Relaxed crystal structures

Ni3Al4Si3 (Im-3m), relaxed in r2SCAN:
{"group": "Im-3m", "cell": {"a": 8.203}, "sites": [["Ni", "12e", 0.3533, 0, 0], ["Si", "12d", 0.25, 0, 0.5], ["Al", "16f", 0.162, 0.162, 0.162]]}

Nb3As7 (Im-3m), relaxed in r2SCAN:
{"group": "Im-3m", "cell": {"a": 9.107}, "sites": [["Nb", "12e", 0.3296, 0, 0], ["As", "12d", 0.25, 0, 0.5], ["As", "16f", 0.175, 0.175, 0.175]]}

Nb3Sb7 (Im-3m), relaxed in r2SCAN:
{"group": "Im-3m", "cell": {"a": 9.871}, "sites": [["Nb", "12e", 0.3529, 0, 0], ["Sb", "12d", 0.25, 0, 0.5], ["Sb", "16f", 0.1635, 0.1635, 0.1635]]}

Sc3Ni3Al4 (Im-3m), relaxed in r2SCAN:
{"group": "Im-3m", "cell": {"a": 8.691}, "sites": [["Ni", "12e", 0.3366, 0, 0], ["Sc", "12d", 0.25, 0, 0.5], ["Al", "16f", 0.1605, 0.1605, 0.1605]]}

Sc3Ni3In4 (Im-3m), relaxed in r2SCAN:
{"group": "Im-3m", "cell": {"a": 9.141}, "sites": [["Ni", "12e", 0.3569, 0, 0], ["Sc", "12d", 0.25, 0, 0.5], ["In", "16f", 0.1627, 0.1627, 0.1627]]}
